Relaxed surfaces of VRhO4 (P21)

Miller indices refer to the conventional cell with roughly a = 5.8 Å, b = 4.6 Å, c = 5.4 Å, beta = 122.5°. A slab's termination, or an adsorbate's site, needn't be the most stable one. Unless it was free, the lattice is the bulk crystal's, which may come from another functional.

A (001) slab with CO added as an adsorbate (CO33Rh8V8), relaxed in r2SCAN+U with the first 16 atoms held:
50
Lattice="4.6269 5.8168 0 -4.6269 5.8168 0 0 0 23.2706" pbc="T T F"
O -0.55 3.543 6.079
O -0.74 6.696 6.09
O 3.886 6.696 6.089
O -0.55 9.359 6.078
V -1.083 2.249 7.03
Rh -1.428 5.065 7.042
Rh 3.198 5.065 7.042
V -1.082 8.066 7.03
O -2.385 3.48 7.75
O 2.242 3.48 7.75
O -2.388 6.611 7.836
O 2.239 6.61 7.837
O 0.002 5.208 8.309
O 0.003 11.024 8.309
O -0.006 2.111 8.414
O -0.006 7.928 8.414
Rh 0.917 3.646 9.233
V -3.488 6.408 9.199
V 1.139 6.414 9.198
Rh 0.909 9.465 9.239
O -2.692 5.173 10.123
O 1.927 5.174 10.116
O -2.841 7.866 10.107
O 1.781 7.868 10.103
O -0.381 0.596 10.647
O -0.519 3.722 10.673
O -0.377 6.416 10.656
O -0.54 9.548 10.665
Rh -1.4 2.116 11.524
Rh -1.394 7.945 11.528
V -1.168 5.172 11.567
V 3.424 5.21 11.594
O -2.317 3.659 12.337
O 2.303 3.659 12.338
O 2.286 6.378 12.444
O -2.299 6.373 12.459
O -0.092 10.784 12.949
O -0.075 2.279 13.014
O -0.084 4.948 12.959
O -0.043 8.121 12.989
V 1.23 3.501 13.716
Rh -3.737 6.511 13.714
V 1.235 9.335 13.713
Rh 0.773 6.497 13.872
O 1.583 4.843 14.699
O -3.038 4.889 14.662
O -2.846 8.031 14.668
O 1.763 8.062 14.699
C -0.399 6.509 15.307
O -0.971 6.474 16.282

A (001) slab with H2O added as an adsorbate (H2O33Rh8V8), relaxed in r2SCAN+U with the first 16 atoms held:
51
Lattice="4.6269 5.8168 0 -4.6269 5.8168 0 0 0 23.2706" pbc="T T F"
O -0.55 3.543 6.079
O -0.74 6.696 6.09
O 3.886 6.696 6.089
O -0.55 9.359 6.078
V -1.083 2.249 7.03
Rh -1.428 5.065 7.042
Rh 3.198 5.065 7.042
V -1.082 8.066 7.03
O -2.385 3.48 7.75
O 2.242 3.48 7.75
O -2.388 6.611 7.836
O 2.239 6.61 7.837
O 0.002 5.208 8.309
O 0.003 11.024 8.309
O -0.006 2.111 8.414
O -0.006 7.928 8.414
Rh 0.921 3.651 9.231
V -3.492 6.397 9.194
V 1.14 6.413 9.201
Rh 0.912 9.461 9.242
O -2.684 5.168 10.116
O 1.947 5.177 10.118
O -2.838 7.873 10.079
O 1.784 7.863 10.101
O -0.356 0.594 10.668
O -0.517 3.731 10.681
O -0.38 6.419 10.68
O -0.513 9.535 10.695
Rh -1.387 2.114 11.53
Rh -1.444 7.949 11.503
V -1.175 5.166 11.573
V 3.424 5.21 11.597
O -2.353 3.653 12.338
O 2.271 3.681 12.306
O -2.344 6.384 12.427
O 2.331 6.362 12.455
O -0.096 2.274 13.026
O -0.115 4.963 12.994
O -0.086 10.749 13.034
O -0.246 8.089 13.146
V 1.208 3.569 13.712
Rh -3.733 6.532 13.733
Rh 0.839 6.492 13.841
V 1.271 9.501 13.772
H -0.86 7.925 13.925
O 1.764 2.264 14.635
O 1.699 8.123 14.629
O 1.629 4.884 14.686
O -2.87 4.974 14.737
H -1.12 5.94 15.192
O -0.522 6.702 15.198
